Relaxed point defects in GeZn2Se4 (I-4)

Each is one defect in a periodic cell, named by the atoms that it adds and removes. Nearby atoms may have rearranged, and its site needn't be the most stable one. Unless it was free, the lattice is the bulk crystal's, which may come from another functional.

One Se vacancy (Ge9Se35Zn18), relaxed in HSE06:
62
Lattice="0 0 11.1906 8.2534 8.2534 -5.5953 -8.2534 8.2534 5.5953" pbc="T T T"
Se 6.877 7.04 -4.152
Se 4.267 6.905 -1.456
Se 6.707 9.561 -1.448
Zn 2.674 13.776 -0.055
Ge 0.017 5.496 0.003
Zn 2.749 8.246 -0.007
Ge 5.454 10.993 0.021
Se -1.417 4.216 1.403
Se -1.424 9.751 1.434
Se 4.119 4.279 1.469
Se 1.414 6.721 1.464
Se 4.085 9.729 1.472
Se 1.411 12.215 1.453
Zn -0.053 13.754 2.74
Zn -0.017 8.25 2.794
Zn 5.548 8.264 2.865
Zn -0.222 3.006 3.106
Se -4.005 4.149 4.143
Se 1.564 4.185 4.146
Se -1.533 6.829 4.137
Se 3.987 6.823 4.143
Se -3.99 9.588 4.085
Se 1.51 9.648 4.135
Se -1.526 12.328 4.148
Se 3.967 12.326 4.119
Zn -5.182 11.265 5.323
Zn 5.5 10.912 5.505
Zn -0.015 5.52 5.612
Ge -2.761 8.235 5.611
Ge 2.754 8.237 5.588
Zn 0.005 11.001 5.593
Ge 2.741 13.741 5.57
Ge -2.707 13.784 5.596
Zn 0.019 16.486 5.609
Ge -7.986 8.505 5.851
Se -1.37 3.996 7.04
Se -4.227 7.049 7.043
Se -1.341 9.469 7.049
Se 4.154 9.474 7.044
Se 1.328 12.524 7.043
Se 1.326 1.515 7.061
Se 1.334 7.015 7.058
Se -1.317 14.991 7.078
Zn -2.807 5.509 8.377
Zn 2.77 5.494 8.354
Zn -2.737 10.971 8.421
Zn 2.739 10.996 8.375
Se 1.239 4.057 9.722
Se -6.767 6.895 9.714
Se -1.234 6.881 9.723
Se -4.305 9.566 9.708
Se 1.229 9.575 9.726
Se -1.23 12.4 9.723
Se -1.203 1.382 9.759
Se 1.156 15.121 9.779
Zn -2.766 8.233 11.172
Ge -5.487 10.971 11.213
Ge 0.003 10.995 11.184
Zn -2.674 13.812 11.211
Se -4.098 6.716 12.624
Se -4.066 12.235 12.626
Zn -5.591 8.142 13.996
